Relaxed structures: Ba2MgS2Br2

Biaxial strain was applied to Ba2MgS2Br2 in the (100) plane. Positive strain is tensile. Indices refer to the conventional cell of the ordered crystal (I4/mmm). The atoms and the rest of the lattice relaxed, so that the only stress is the imposed one.

Ba2MgS2Br2 (I4/mmm), -2% biaxial strain in the (100) plane, relaxed in r2SCAN:
{"group": "Immm", "cell": {"a": 4.867, "b": 5.03, "c": 16.374}, "sites": [["Ba", "4i", 0, 0, 0.3798], ["Br", "4i", 0, 0, 0.1795], ["Mg", "2a", 0, 0, 0], ["S", "2b", 0, 0.5, 0.5], ["S", "2d", 0, 0.5, 0]]}

Ba2MgS2Br2 (I4/mmm), -2% biaxial strain in the (100) plane, relaxed in PBEsol:
{"group": "Immm", "cell": {"a": 4.822, "b": 4.979, "c": 16.047}, "sites": [["Ba", "4i", 0, 0, 0.3797], ["Br", "4i", 0, 0, 0.1793], ["Mg", "2a", 0, 0, 0], ["S", "2b", 0, 0.5, 0.5], ["S", "2d", 0, 0.5, 0]]}

Ba2MgS2Br2 (I4/mmm), -1% biaxial strain in the (100) plane, relaxed in r2SCAN:
{"group": "Immm", "cell": {"a": 4.917, "b": 4.998, "c": 16.541}, "sites": [["Ba", "4i", 0, 0, 0.3802], ["Br", "4i", 0, 0, 0.1797], ["Mg", "2a", 0, 0, 0], ["S", "2b", 0, 0.5, 0.5], ["S", "2d", 0, 0.5, 0]]}

Ba2MgS2Br2 (I4/mmm), -1% biaxial strain in the (100) plane, relaxed in PBEsol:
{"group": "Immm", "cell": {"a": 4.871, "b": 4.949, "c": 16.211}, "sites": [["Ba", "4i", 0, 0, 0.3802], ["Br", "4i", 0, 0, 0.1794], ["Mg", "2a", 0, 0, 0], ["S", "2b", 0, 0.5, 0.5], ["S", "2d", 0, 0.5, 0]]}

Ba2MgS2Br2 (I4/mmm), +1% biaxial strain in the (100) plane, relaxed in r2SCAN:
{"group": "Immm", "cell": {"a": 4.937, "b": 5.016, "c": 16.876}, "sites": [["Ba", "4i", 0, 0, 0.3811], ["Br", "4i", 0, 0, 0.1797], ["Mg", "2a", 0, 0, 0], ["S", "2b", 0, 0.5, 0.5], ["S", "2d", 0, 0.5, 0]]}

Ba2MgS2Br2 (I4/mmm), +1% biaxial strain in the (100) plane, relaxed in PBEsol:
{"group": "Immm", "cell": {"a": 4.892, "b": 4.969, "c": 16.538}, "sites": [["Ba", "4i", 0, 0, 0.381], ["Br", "4i", 0, 0, 0.1794], ["Mg", "2a", 0, 0, 0], ["S", "2b", 0, 0.5, 0.5], ["S", "2d", 0, 0.5, 0]]}

Ba2MgS2Br2 (I4/mmm), +2% biaxial strain in the (100) plane, relaxed in r2SCAN:
{"group": "Immm", "cell": {"a": 4.909, "b": 5.066, "c": 17.043}, "sites": [["Ba", "4i", 0, 0, 0.3816], ["Br", "4i", 0, 0, 0.1796], ["Mg", "2a", 0, 0, 0], ["S", "2b", 0, 0.5, 0.5], ["S", "2d", 0, 0.5, 0]]}

Ba2MgS2Br2 (I4/mmm), +2% biaxial strain in the (100) plane, relaxed in PBEsol:
{"group": "Immm", "cell": {"a": 4.866, "b": 5.018, "c": 16.702}, "sites": [["Ba", "4i", 0, 0, 0.3815], ["Br", "4i", 0, 0, 0.1793], ["Mg", "2a", 0, 0, 0], ["S", "2b", 0, 0.5, 0.5], ["S", "2d", 0, 0.5, 0]]}

Ba2MgS2Br2 (I4/mmm), +2% biaxial strain in the (100) plane, other dimensions held, relaxed in r2SCAN:
{"group": "Immm", "cell": {"a": 4.967, "b": 5.066, "c": 17.043}, "sites": [["Ba", "4i", 0, 0, 0.3819], ["Br", "4i", 0, 0, 0.1794], ["Mg", "2a", 0, 0, 0], ["S", "2b", 0, 0.5, 0.5], ["S", "2d", 0, 0.5, 0]]}

Ba2MgS2Br2 (I4/mmm), +2% biaxial strain in the (100) plane, other dimensions held, relaxed in PBEsol:
{"group": "Immm", "cell": {"a": 4.92, "b": 5.018, "c": 16.702}, "sites": [["Ba", "4i", 0, 0, 0.3818], ["Br", "4i", 0, 0, 0.1792], ["Mg", "2a", 0, 0, 0], ["S", "2b", 0, 0.5, 0.5], ["S", "2d", 0, 0.5, 0]]}
